Relaxed surfaces of Nb3Sn (Pm-3n)

Miller indices refer to the conventional cell with roughly a = 5.3 Å. A slab's termination, or an adsorbate's site, needn't be the most stable one. Unless it was free, the lattice is the bulk crystal's, which may come from another functional.

A (100) slab (12 Nb and 4 Sn atoms), relaxed in RPBE with the first 11 atoms held:
16
Lattice="5.3502 0 0 0 5.3502 0 0 0 24.1429" pbc="T T F"
Sn 0 0 6.008
Nb 2.675 1.348 6.319
Nb 2.675 4.002 6.319
Nb 0 2.675 7.332
Nb 1.338 0 8.815
Nb 4.013 0 8.815
Sn 2.675 2.675 8.815
Nb 0 2.675 10.153
Sn 0 0 11.49
Nb 2.675 1.338 11.49
Nb 2.675 4.013 11.49
Nb 0 2.675 12.873
Nb 1.286 0 14.092
Nb 4.064 0 14.092
Sn 2.675 2.675 14.254
Nb 0 2.675 15.346

A (100) slab (12 Nb and 4 Sn atoms), relaxed in RPBE with the first 9 atoms held:
16
Lattice="5.3502 0 0 0 5.3502 0 0 0 24.1429" pbc="T T F"
Nb 0 2.675 6.328
Sn 2.675 2.675 7.399
Nb 1.286 0 7.56
Nb 4.064 0 7.56
Nb 0 2.675 8.815
Sn 0 0 10.153
Nb 2.675 1.338 10.153
Nb 2.675 4.013 10.153
Nb 0 2.675 11.49
Sn 2.675 2.675 12.738
Nb 1.334 0 12.869
Nb 4.016 0 12.869
Nb 0 2.675 14.303
Nb 2.675 1.36 15.287
Nb 2.675 3.99 15.287
Sn 0 0 15.654

A (100) slab with CO added as an adsorbate (1 C, 12 Nb, 1 O and 4 Sn atoms), relaxed in RPBE with the first 11 atoms held:
18
Lattice="5.3502 0 0 0 5.3502 0 0 0 24.1429" pbc="T T F"
Sn 0 0 6.008
Nb 2.675 1.348 6.319
Nb 2.675 4.002 6.319
Nb 0 2.675 7.332
Nb 1.338 0 8.815
Nb 4.013 0 8.815
Sn 2.675 2.675 8.815
Nb 0 2.675 10.153
Sn 0 0 11.49
Nb 2.675 1.338 11.49
Nb 2.675 4.013 11.49
Nb 0 2.668 12.872
Nb 1.31 0.003 14.119
Nb 4.041 0.003 14.119
Sn 2.675 2.674 14.21
Nb 0 2.518 15.504
C 0 0.571 15.925
O 0 4.607 16.115
